Relaxed structures from a DFT study of HfI4 adsorbed on bare Ge(100), with buckled dimers (p(2×2))

They can include metastable forms and reference structures, such as a clean host or a free molecule. Learned potentials proposed many of the starting structures, and made any amorphous part.

A slab (Ge56H16HfI4), relaxed in r2SCAN+rVV10 with the first 32 atoms held:
77
Lattice="11.3135 0 0 0 11.3135 0 0 0 31" pbc="T T F"
H 3.683 0.842 5.007
H 9.322 0.855 5
H 4.815 1.974 5.007
H 10.459 1.992 5
H 0.855 3.665 5
H 6.498 3.683 5.007
H 1.992 4.802 5
H 7.63 4.815 5.007
H 3.665 6.511 5
H 9.34 6.498 5.007
H 4.802 7.649 5
H 10.472 7.63 5.007
H 0.842 9.34 5.007
H 6.511 9.322 5
H 1.974 10.472 5.007
H 7.649 10.459 5
Ge 2.828 0 5.938
Ge 8.485 0 5.938
Ge 0 2.828 5.938
Ge 5.657 2.828 5.938
Ge 2.828 5.657 5.938
Ge 8.485 5.657 5.938
Ge 0 8.485 5.938
Ge 5.657 8.485 5.938
Ge 1.414 1.414 7.353
Ge 7.071 1.414 7.353
Ge 4.243 4.243 7.353
Ge 9.899 4.243 7.353
Ge 1.414 7.071 7.353
Ge 7.071 7.071 7.353
Ge 4.243 9.899 7.353
Ge 9.899 9.899 7.353
Ge 5.699 11.271 8.739
Ge 11.301 0.013 8.761
Ge 8.525 2.79 8.756
Ge 2.785 2.872 8.758
Ge 5.643 5.669 8.761
Ge 11.3 5.67 8.771
Ge 2.866 8.446 8.756
Ge 8.454 8.517 8.779
Ge 4.256 1.402 10.013
Ge 7.109 4.244 10.079
Ge 1.414 9.863 10.081
Ge 1.379 4.278 10.244
Ge 9.872 7.1 10.155
Ge 9.901 1.392 10.257
Ge 4.265 7.07 10.257
Ge 7.063 9.908 10.285
Ge 2.859 -0.001 11.384
Ge 5.659 2.8 11.383
Ge 8.448 5.663 11.536
Ge 11.308 8.523 11.537
Ge 11.262 2.871 11.688
Ge 2.785 5.708 11.688
Ge 5.663 8.476 11.751
Ge 8.495 11.306 11.752
Ge 1.512 1.381 12.857
Ge 4.275 4.144 12.856
Ge 7.118 1.621 13.041
Ge 4.035 9.851 13.042
Ge 9.71 4.219 13.088
Ge 7.201 7.092 13.145
Ge 1.439 7.261 13.09
Ge 9.88 9.771 13.147
Ge 5.037 0.62 13.803
Ge 10.67 6.3 13.976
Ge 6.234 4.989 14.058
Ge 0.665 10.74 14.066
Ge 3.293 2.363 14.247
Ge 8.036 3.253 14.746
Ge 2.401 8.937 14.747
Ge 8.925 8.046 14.752
I 0.431 1.139 16.417
I 4.504 5.226 16.414
Hf 2.343 3.309 16.584
I 0.389 5.259 16.657
I 3.171 2.484 18.991

A slab (Ge56H16HfI4), relaxed in r2SCAN+rVV10 with the first 32 atoms held:
77
Lattice="11.3135 0 0 0 11.3135 0 0 0 31" pbc="T T F"
H 3.683 0.842 5.007
H 9.322 0.855 5
H 4.815 1.974 5.007
H 10.459 1.992 5
H 0.855 3.665 5
H 6.498 3.683 5.007
H 1.992 4.802 5
H 7.63 4.815 5.007
H 3.665 6.511 5
H 9.34 6.498 5.007
H 4.802 7.649 5
H 10.472 7.63 5.007
H 0.842 9.34 5.007
H 6.511 9.322 5
H 1.974 10.472 5.007
H 7.649 10.459 5
Ge 2.828 0 5.938
Ge 8.485 0 5.938
Ge 0 2.828 5.938
Ge 5.657 2.828 5.938
Ge 2.828 5.657 5.938
Ge 8.485 5.657 5.938
Ge 0 8.485 5.938
Ge 5.657 8.485 5.938
Ge 1.414 1.414 7.353
Ge 7.071 1.414 7.353
Ge 4.243 4.243 7.353
Ge 9.899 4.243 7.353
Ge 1.414 7.071 7.353
Ge 7.071 7.071 7.353
Ge 4.243 9.899 7.353
Ge 9.899 9.899 7.353
Ge 11.291 0.016 8.762
Ge 8.523 2.784 8.765
Ge 2.793 2.86 8.755
Ge 0.012 5.65 8.754
Ge 5.654 5.662 8.766
Ge 2.859 8.454 8.761
Ge 8.446 8.527 8.761
Ge 5.676 11.301 8.754
Ge 4.247 1.435 10.073
Ge 7.096 4.218 10.101
Ge 9.894 7.1 10.081
Ge 1.425 9.899 10.085
Ge 1.383 4.245 10.239
Ge 4.26 7.061 10.247
Ge 9.898 1.387 10.278
Ge 7.062 9.925 10.262
Ge 2.826 0.028 11.435
Ge 5.663 2.817 11.489
Ge 8.506 5.668 11.466
Ge 11.285 8.528 11.474
Ge 11.304 2.825 11.715
Ge 2.846 5.62 11.669
Ge 5.676 8.475 11.702
Ge 8.463 0.002 11.766
Ge 1.599 1.462 13.006
Ge 4.195 4.077 13.044
Ge 1.349 7.096 12.956
Ge 7.229 7.083 13.034
Ge 4.129 9.925 12.969
Ge 7.055 1.566 13.1
Ge 9.711 4.168 13.078
Ge 9.842 9.732 13.102
Ge 6.31 4.977 13.861
Ge 10.535 6.313 13.871
Ge 4.942 0.686 14.048
Ge 0.597 10.754 13.987
Ge 2.269 8.93 14.274
Ge 3.186 2.45 14.692
Ge 8.004 3.264 14.709
Ge 8.873 8.036 14.698
I 4.846 7.05 16.195
Hf 3.361 9.288 16.708
I 1.056 11.127 16.729
I 5.42 11.167 16.794
I 2.61 8.544 19.183
